Relaxed surfaces of VMg11Zn4Se16 (I4/mmm)

Miller indices refer to the conventional cell with roughly a = 10.8 Å, c = 10.8 Å. A slab's termination, or an adsorbate's site, needn't be the most stable one. Unless it was free, the lattice is the bulk crystal's, which may come from another functional.

A (100) slab (22 Mg, 32 Se, 2 V and 8 Zn atoms, net moment 5.8 μB), relaxed in r2SCAN with the first 32 atoms held:
64
Lattice="10.85 0 0 0 10.8556 0 0 0 22.7498" pbc="T T F"
Mg 0 0 10.042
Se 2.713 0 10.042
Mg 5.425 0 10.042
Se 8.138 0 10.042
Se 0 2.712 10.042
Mg 2.717 2.72 10.042
Mg 8.133 2.72 10.042
Se 5.425 2.762 10.042
Mg 0 5.428 10.042
Se 2.746 5.428 10.042
V 5.425 5.428 10.042
Se 8.104 5.428 10.042
Se 0 8.144 10.042
Mg 2.717 8.136 10.042
Se 5.425 8.094 10.042
Mg 8.133 8.136 10.042
Se 5.425 5.428 12.708
Se 0 0 12.804
Mg 2.708 0 12.762
Se 5.425 0 12.754
Mg 8.142 0 12.762
Zn 0 2.715 12.755
Se 2.713 2.714 12.756
Zn 5.425 2.713 12.757
Se 8.138 2.714 12.756
Se 0 5.428 12.758
Mg 2.717 5.428 12.75
Mg 8.133 5.428 12.75
Zn 0 8.141 12.755
Se 2.713 8.142 12.756
Zn 5.425 8.142 12.757
Se 8.138 8.142 12.756
Se 2.713 2.715 7.249
Se 8.137 2.715 7.249
Se 2.713 8.141 7.249
Se 8.137 8.141 7.249
Se 0 0 7.253
Se 5.425 0 7.275
Se 0 5.428 7.276
Se 5.425 5.428 7.347
Mg 2.707 0 7.408
Mg 8.143 0 7.408
Mg 2.708 5.428 7.419
Mg 8.142 5.428 7.419
Zn 0 2.707 7.517
Zn 5.425 2.698 7.525
Zn 0 8.148 7.517
Zn 5.425 8.157 7.525
Mg 5.425 0 15.339
Mg 2.707 2.707 15.349
Mg 8.143 2.707 15.349
Mg 0 5.428 15.341
Mg 5.425 5.428 15.325
Mg 2.707 8.148 15.349
Mg 8.143 8.148 15.349
V 0 0 15.352
Se 0 2.672 15.455
Se 5.425 2.712 15.483
Se 5.425 8.144 15.483
Se 0 8.183 15.455
Se 2.682 0 15.598
Se 8.168 0 15.598
Se 2.705 5.428 15.61
Se 8.145 5.428 15.61

A (001) slab (22 Mg, 32 Se, 2 V and 8 Zn atoms, net moment 5.8 μB), relaxed in r2SCAN with the first 32 atoms held:
64
Lattice="10.8556 0 0 0 10.8556 0 0 0 22.7311" pbc="T T F"
Se 0 0 9.959
Mg 2.708 0 9.988
Se 5.428 0 9.993
Mg 8.147 0 9.988
Mg 0 2.708 9.988
Se 2.714 2.714 9.993
Mg 5.428 2.72 9.997
Se 8.142 2.714 9.993
Se 0 5.428 9.993
Mg 2.72 5.428 9.997
Se 5.428 5.428 10.026
Mg 8.136 5.428 9.997
Mg 0 8.147 9.988
Se 2.714 8.142 9.993
Mg 5.428 8.136 9.997
Se 8.142 8.142 9.993
Mg 0 0 12.705
Se 2.716 0 12.705
Mg 5.428 0 12.705
Se 8.14 0 12.705
Se 0 2.716 12.705
Zn 2.713 2.713 12.705
Zn 8.142 2.713 12.705
Se 5.428 2.762 12.705
Mg 0 5.428 12.705
Se 2.762 5.428 12.705
V 5.428 5.428 12.705
Se 8.094 5.428 12.705
Se 0 8.14 12.705
Zn 2.713 8.142 12.705
Se 5.428 8.094 12.705
Zn 8.142 8.142 12.705
Se 2.659 0 7.221
Se 8.196 0 7.221
Se 0 2.659 7.221
Se 5.428 2.704 7.201
Se 2.704 5.428 7.201
Se 8.152 5.428 7.201
Se 0 8.196 7.221
Se 5.428 8.152 7.201
V 0 0 7.4
Mg 5.428 0 7.376
Mg 0 5.428 7.376
Mg 5.428 5.428 7.374
Zn 2.714 2.714 7.472
Zn 8.142 2.714 7.472
Zn 2.714 8.142 7.472
Zn 8.142 8.142 7.472
Mg 2.711 0 15.303
Mg 8.145 0 15.303
Mg 0 2.711 15.303
Mg 5.428 2.716 15.291
Mg 2.716 5.428 15.291
Mg 8.14 5.428 15.291
Mg 0 8.145 15.303
Mg 5.428 8.14 15.291
Se 2.713 2.713 15.442
Se 8.143 2.713 15.442
Se 2.713 8.143 15.442
Se 8.143 8.143 15.442
Se 5.428 0 15.529
Se 0 5.428 15.529
Se 5.428 5.428 15.488
Se 0 0 15.555

A (310) slab (33 Mg, 48 Se, 3 V and 12 Zn atoms, net moment 9 μB), relaxed in r2SCAN with the first 32 atoms held:
96
Lattice="10.85 0 0 -5.425 17.1642 0 0 0 24.0464" pbc="T T F"
Zn 0 0.001 10.713
Se 2.713 0 10.713
Zn 5.425 -0.001 10.714
Se 8.138 0 10.713
Se -2.713 8.582 10.713
Mg 0 8.582 10.713
Se 2.713 8.582 10.713
Mg 5.425 8.582 10.713
Se 5.425 2.59 11.526
Se 0 2.574 11.573
Mg 2.717 2.576 11.566
Mg 8.133 2.576 11.566
Mg -2.717 11.162 11.573
Se 0 11.155 11.571
Mg 2.717 11.162 11.573
Se 5.425 11.202 11.587
Zn 0 5.149 12.429
Se 2.713 5.149 12.43
Zn 5.425 5.15 12.431
Se 8.138 5.149 12.43
Se -2.746 13.731 12.43
Mg 0 13.731 12.43
Se 2.746 13.731 12.43
V 5.425 13.731 12.43
Se 0 7.709 13.334
Mg 2.708 7.722 13.293
Se 5.425 7.725 13.286
Mg 8.142 7.722 13.293
Mg -2.717 16.301 13.286
Se 0 16.308 13.289
Mg 2.717 16.301 13.286
Se 5.425 16.26 13.273
Se 2.382 7.111 7.112
Se 8.468 7.111 7.112
Se -2.722 15.652 7.081
Se 2.722 15.652 7.081
Mg 0 15.688 7.442
Zn 0 7.263 7.521
Mg 5.425 15.751 7.487
Zn 5.425 7.197 7.715
Se 5.425 9.469 7.848
Se 0 1.053 8.033
Se 0 9.871 8.039
Mg 2.684 0.848 8.229
Mg 8.166 0.848 8.229
Se 5.425 0.922 8.244
Mg -2.683 9.487 8.172
Mg 2.683 9.487 8.172
Se 2.747 3.425 8.919
Se 8.103 3.425 8.919
Se -3.004 12.017 8.889
Se 3.004 12.017 8.889
Mg 0 3.396 9.137
V 5.425 3.354 9.104
Zn 0 11.917 9.29
Zn 5.425 12.043 9.318
Mg 2.642 6.015 9.498
Mg 8.208 6.015 9.498
Mg -2.741 14.578 9.524
Mg 2.741 14.578 9.524
Se 5.425 5.907 9.687
Se 0 14.359 9.661
Se 0 5.977 9.947
Se 5.425 14.741 9.895
Mg 0 1.745 14.31
Se 2.733 1.718 14.267
Se 8.117 1.718 14.267
Mg 5.425 1.665 14.405
Se -2.427 10.332 14.359
Se 2.427 10.332 14.359
Zn 5.425 10.214 14.736
Mg 2.723 4.338 14.83
Mg 8.127 4.338 14.83
Zn 0 9.832 14.787
Se 0 4.356 14.893
Se 5.425 12.589 14.876
Mg -2.725 12.949 14.875
Mg 2.725 12.949 14.875
Se 5.425 4.257 15.076
Se 0 13.157 15.254
Mg 5.425 6.798 15.746
V 0 6.816 15.779
Zn 0 15.465 15.765
Zn 5.425 15.924 15.829
Se 2.665 6.666 15.98
Se 8.186 6.666 15.98
Se -3.08 15.243 16.046
Se 3.08 15.243 16.046
Mg 2.661 0.496 16.55
Mg 8.189 0.496 16.55
Mg -2.672 9.09 16.603
Mg 2.672 9.09 16.603
Se 5.425 0.443 16.863
Se 0 1.012 16.892
Se 5.425 9.14 16.95
Se 0 9.097 17.146

A (301) slab (33 Mg, 48 Se, 3 V and 12 Zn atoms, net moment 8.7 μB), relaxed in r2SCAN with the first 40 atoms held:
96
Lattice="10.8556 0 0 5.4278 17.1562 0 0 0 26.5812" pbc="T T F"
Se 10.856 9.449 11.525
Mg 2.72 0.861 11.572
Se 5.428 0.888 11.581
Mg 8.136 0.861 11.572
Se 10.856 0.856 11.571
Se 5.428 9.435 11.569
Zn 8.141 9.434 11.572
Zn 13.57 9.434 11.572
Se 2.762 3.429 12.429
V 5.428 3.429 12.429
Se 8.094 3.429 12.429
Mg 10.856 3.429 12.429
Mg 5.428 12.01 12.436
Se 8.142 12.007 12.429
Mg 10.856 12.004 12.422
Se 13.569 12.007 12.429
Mg 2.72 5.998 13.286
Se 5.428 5.97 13.277
Mg 8.136 5.998 13.286
Se 10.856 6.002 13.287
Se 5.428 14.565 13.333
Zn 8.142 14.581 13.286
Se 10.856 14.58 13.289
Zn 13.569 14.581 13.286
Mg 5.428 0.004 14.142
Mg 5.428 8.575 14.145
Se 8.144 8.575 14.145
Mg 10.856 8.575 14.145
Se 13.567 8.575 14.145
Mg 5.428 17.147 14.149
Se 8.142 17.154 14.145
Se 13.569 17.154 14.145
Zn 2.713 2.57 15.004
Se 5.428 2.586 14.958
Zn 8.142 2.57 15.004
Se 10.856 2.571 15.002
Se 10.856 11.149 15.003
Se 5.428 11.181 15.014
Mg 8.136 11.153 15.005
Mg 13.575 11.153 15.005
Se 2.717 5.183 7.362
Se 8.138 5.183 7.362
Mg 10.856 5.42 7.643
Mg 5.428 5.407 7.657
Se 5.428 7.936 7.999
Se 10.856 7.942 8.018
Mg 2.71 7.735 8.271
Mg 8.145 7.735 8.271
Se 8.183 10.328 9.001
Se 13.528 10.328 9.001
V 10.856 10.354 9.142
Mg 5.428 10.366 9.161
Se 10.856 12.929 9.724
Se 5.428 12.951 9.726
Zn 2.708 4.615 9.82
Zn 8.148 4.615 9.82
Se 5.428 4.276 9.917
Se 10.856 4.283 9.884
Mg 8.152 12.849 9.979
Mg 13.56 12.849 9.979
Mg 5.428 6.871 10.674
Mg 10.856 6.873 10.67
Se 8.146 15.467 10.691
Se 13.565 15.467 10.691
Se 2.716 6.951 10.787
Se 8.139 6.951 10.787
Mg 5.428 15.426 10.885
Mg 10.856 15.417 10.865
Mg 5.428 5.146 15.747
Se 8.093 13.68 15.73
Se 13.618 13.68 15.73
Mg 10.856 5.136 15.751
Se 2.718 5.059 15.945
Se 8.138 5.059 15.945
V 5.428 13.694 15.913
Mg 10.856 13.699 15.942
Zn 2.704 7.752 16.522
Zn 8.152 7.752 16.522
Se 5.428 16.279 16.74
Se 5.428 7.631 16.765
Se 10.856 7.62 16.791
Mg 8.136 16.041 16.774
Mg 13.575 16.041 16.774
Se 10.856 16.311 16.768
Mg 5.428 10.173 17.432
Mg 10.856 10.175 17.441
Se 8.143 10.23 17.637
Se 13.568 10.23 17.637
Zn 8.145 12.828 18.216
Zn 13.566 12.828 18.216
Se 5.428 12.624 18.394
Se 10.856 12.615 18.459
Mg 5.428 15.06 18.973
Mg 10.856 15.069 18.999
Se 8.14 15.122 19.303
Se 13.571 15.122 19.303
